Relaxed surfaces of TeTh2CO (P3m1)

Miller indices refer to the conventional cell with roughly a = 4.1 Å, c = 7.5 Å. A slab's termination, or an adsorbate's site, needn't be the most stable one. Unless it was free, the lattice is the bulk crystal's, which may come from another functional.

A (01-11) slab (5 C, 5 O, 5 Te and 10 Th atoms), relaxed in r2SCAN+rVV10 with the first 10 atoms held:
25
Lattice="4.1183 0 0 -2.0591 8.3645 0 0 0 30.3964" pbc="T T F"
Th 0 4.038 12.023
O 2.059 4.949 12.908
C 2.059 7.653 14.262
Th 2.059 0.35 15.076
Te 0 3.021 15.131
Th 2.059 5.559 15.249
O 0 6.47 16.134
C 2.059 0.809 17.488
Th 0 1.871 18.302
Te 2.059 4.541 18.357
C 2.059 4.516 8.089
Te 2.059 8.324 8.415
Th 0 5.583 8.636
Th 2.059 2.456 8.925
O 0 3.331 9.822
C 0 6.13 11.04
Th 2.059 7.18 11.781
Te 2.059 1.469 11.962
Th 0 7.091 18.48
O 2.059 8.015 19.449
C 0 2.417 20.667
Th 2.059 3.379 21.371
Th 0 0.317 21.692
Te 0 6.046 21.862
O 2.059 1.249 22.326

A (11-20) slab (6 C, 6 O, 6 Te and 12 Th atoms), relaxed in r2SCAN+rVV10:
30
Lattice="7.1331 0 0 0 7.566 0 0 0 25.9157" pbc="T T F"
Te 3.554 0.063 7.506
Th 5.986 2.284 7.949
O 1.093 2.75 7.995
C 6.067 4.503 8.024
Th 1.16 5.061 7.969
Th 2.399 2.17 9.797
Th 4.756 5.209 9.844
Te 0.009 7.522 9.834
O 4.765 2.624 9.873
C 2.371 4.535 9.875
Th 5.942 2.225 11.948
O 1.174 2.658 11.928
C 5.926 4.538 11.93
Th 1.174 5.125 11.943
Te 3.557 7.536 11.933
Th 2.376 2.225 13.968
O 4.74 2.658 13.987
C 2.359 4.538 13.986
Th 4.74 5.125 13.972
Te 7.123 7.536 13.982
O 1.198 2.624 16.042
C 5.938 4.535 16.041
Th 5.966 2.17 16.119
Th 1.189 5.209 16.072
Te 3.576 7.522 16.082
O 4.659 2.75 17.921
C 2.5 4.503 17.891
Th 4.726 5.061 17.947
Th 2.419 2.284 17.967
Te 7.12 0.063 18.41

A (01-12) slab (6 C, 6 O, 6 Te and 12 Th atoms), relaxed in r2SCAN+rVV10 with the first 14 atoms held:
30
Lattice="4.1183 0 0 0 10.3983 0 0 0 30.8589" pbc="T T F"
O 2.059 6.02 12.552
Te 2.059 2.43 12.669
C 2.059 9.01 13
Th 0 10.272 13.445
Th 2.059 7.326 14.588
O 0 8.466 15.147
Te 0 4.876 15.264
C 0 1.059 15.595
Th 2.059 2.32 16.04
Th 0 9.772 17.183
O 2.059 0.515 17.742
Te 2.059 7.323 17.859
C 2.059 3.505 18.19
Th 0 4.767 18.635
C 2.059 4.1 8.067
Th 0 5.176 8.383
Th 2.059 2.378 9.52
Te 0 10.252 9.685
O 0 3.519 10.064
C 0 6.561 10.392
Th 2.059 7.842 10.88
Th 0 4.891 12.04
Th 2.059 1.873 19.899
O 0 3.072 20.341
Te 0 9.8 20.52
C 0 6.064 20.66
Th 2.059 7.211 21.089
Th 0 4.412 22.374
O 2.059 5.636 22.669
Te 2.059 2.127 23.085

A (0001) slab (4 C, 4 O, 4 Te and 8 Th atoms), relaxed in r2SCAN+rVV10 with the first 10 atoms held:
20
Lattice="4.1183 0 0 0 7.1331 0 0 0 30.752" pbc="T T F"
C 0 2.378 12.371
C 2.059 5.944 12.371
Th 2.059 1.189 12.984
Th 0 4.755 12.984
Te 0 0 15.376
Te 2.059 3.567 15.376
Th 0 2.378 17.621
Th 2.059 5.944 17.621
O 2.059 1.189 18.068
O 0 4.755 18.068
Te 0 0.019 7.917
Th 2.059 6.009 10.023
Th 0 2.357 10.104
O 0 4.655 10.412
O 2.059 1.266 10.512
C 0 2.345 19.901
C 2.059 5.978 19.959
Th 2.059 1.245 20.513
Th 0 4.691 20.604
Te 2.059 3.47 22.829
